Relaxed crystal structures

K2CoFeO4 (P2221), relaxed in r2SCAN+U:
{"group": "P222_1", "cell": {"a": 7.45, "b": 5.721, "c": 5.733}, "sites": [["Co", "2a", 0.8778, 0, 0], ["Fe", "2b", 0.6283, 0.5, 0], ["K", "2a", 0.3627, 0, 0], ["K", "2b", 0.115, 0.5, 0], ["O", "2c", 0, 0.1286, 0.25], ["O", "2d", 0.5, 0.3718, 0.25], ["O", "4e", 0.7626, 0.2562, 0.8716]]}

K5Co2Fe3O10 (I-42d), relaxed in r2SCAN+U:
{"group": "I-42d", "cell": {"a": 5.723, "c": 37.455}, "sites": [["Fe", "4a", 0, 0, 0], ["Co", "8c", 0, 0, 0.2003], ["Fe", "8c", 0, 0, 0.4007], ["K", "4b", 0, 0, 0.5], ["K", "8c", 0, 0, 0.0979], ["K", "8c", 0, 0, 0.2995], ["O", "16e", 0.1284, 0.2434, 0.0266], ["O", "16e", 0.2565, 0.6286, 0.0726], ["O", "8d", 0.3722, 0.25, 0.125]]}

K5Co2Fe3O10 (I-4), relaxed in r2SCAN+U:
{"group": "I-4", "cell": {"a": 12.795, "c": 7.488}, "sites": [["Fe", "2a", 0, 0, 0], ["Co", "8g", 0.3984, 0.8009, 0.0003], ["Fe", "8g", 0.0996, 0.1999, 0.2532], ["Fe", "2d", 0, 0.5, 0.75], ["K", "2b", 0, 0, 0.5], ["K", "8g", 0.4015, 0.7982, 0.4945], ["K", "8g", 0.1014, 0.2012, 0.7419], ["K", "2c", 0, 0.5, 0.25], ["O", "8g", 0.101, 0.0725, 0.1315], ["O", "8g", 0.5015, 0.877, 0.1166], ["O", "8g", 0.9034, 0.6791, 0.1142], ["O", "8g", 0.301, 0.4761, 0.1146], ["O", "8g", 0.7047, 0.277, 0.114]]}

K5Co2Fe3O10 (P4), relaxed in r2SCAN+U:
{"group": "P4", "cell": {"a": 8.531, "c": 8.057}, "sites": [["Fe", "1a", 0, 0, 0.09], ["Co", "4d", 0.4008, 0.7997, 0.0944], ["Fe", "1b", 0.5, 0.5, 0.9118], ["Fe", "4d", 0.3013, 0.1003, 0.9111], ["O", "2c", 0, 0.5, 0.0012], ["O", "4d", 0.2009, 0.8991, 0.0025], ["O", "4d", 0.3994, 0.2999, 0.0003], ["O", "1a", 0, 0, 0.3117], ["O", "4d", 0.4012, 0.7994, 0.3084], ["O", "1b", 0.5, 0.5, 0.6894], ["O", "4d", 0.3005, 0.0998, 0.6893], ["K", "1b", 0.5, 0.5, 0.354], ["K", "4d", 0.298, 0.0991, 0.3533], ["K", "1a", 0, 0, 0.6477], ["K", "4d", 0.3997, 0.7997, 0.6516]]}
